Relaxed crystal structures

IrSi3 (P63/mmc), relaxed in r2SCAN:
{"group": "P6_3/mmc", "cell": {"a": 4.336, "c": 7.361}, "sites": [["Ir", "2c", "1/3", "2/3", 0.25], ["Si", "2b", 0, 0, 0.25], ["Si", "4f", "1/3", "2/3", 0.586]]}

Mg3Ir (P63/mmc), relaxed in PBE:
{"group": "P6_3/mmc", "cell": {"a": 4.579, "c": 8.288}, "sites": [["Ir", "2c", "1/3", "2/3", 0.25], ["Mg", "2b", 0, 0, 0.25], ["Mg", "4f", "1/3", "2/3", 0.5778]]}

IrBe3 (Fm-3m), relaxed in r2SCAN:
{"group": "Fm-3m", "cell": {"a": 5.371}, "sites": [["Ir", "4a", 0, 0, 0], ["Be", "4b", 0.5, 0.5, 0.5], ["Be", "8c", 0.25, 0.25, 0.25]]}

IrBe3 (Immm), relaxed in r2SCAN:
{"group": "Immm", "cell": {"a": 2.882, "b": 3.585, "c": 7.391}, "sites": [["Ir", "2a", 0, 0, 0], ["Be", "2c", 0.5, 0.5, 0], ["Be", "4j", 0.5, 0, 0.2537]]}

IrBe3 (C2/m), relaxed in r2SCAN:
{"group": "C2/m", "cell": {"a": 4.567, "b": 7.454, "c": 4.564, "beta": 100.97}, "sites": [["Ir", "4i", 0.7753, 0, 0.2265], ["Be", "4i", 0.2946, 0, 0.2935], ["Be", "4g", 0, 0.2461, 0], ["Be", "4h", 0, 0.2467, 0.5]]}

IrBe3 (I4/mmm), relaxed in r2SCAN:
{"group": "I4/mmm", "cell": {"a": 3.38, "c": 13.522}, "sites": [["Ir", "4e", 0, 0, 0.1223], ["Be", "4c", 0, 0.5, 0], ["Be", "4d", 0, 0.5, 0.25], ["Be", "4e", 0, 0, 0.3732]]}
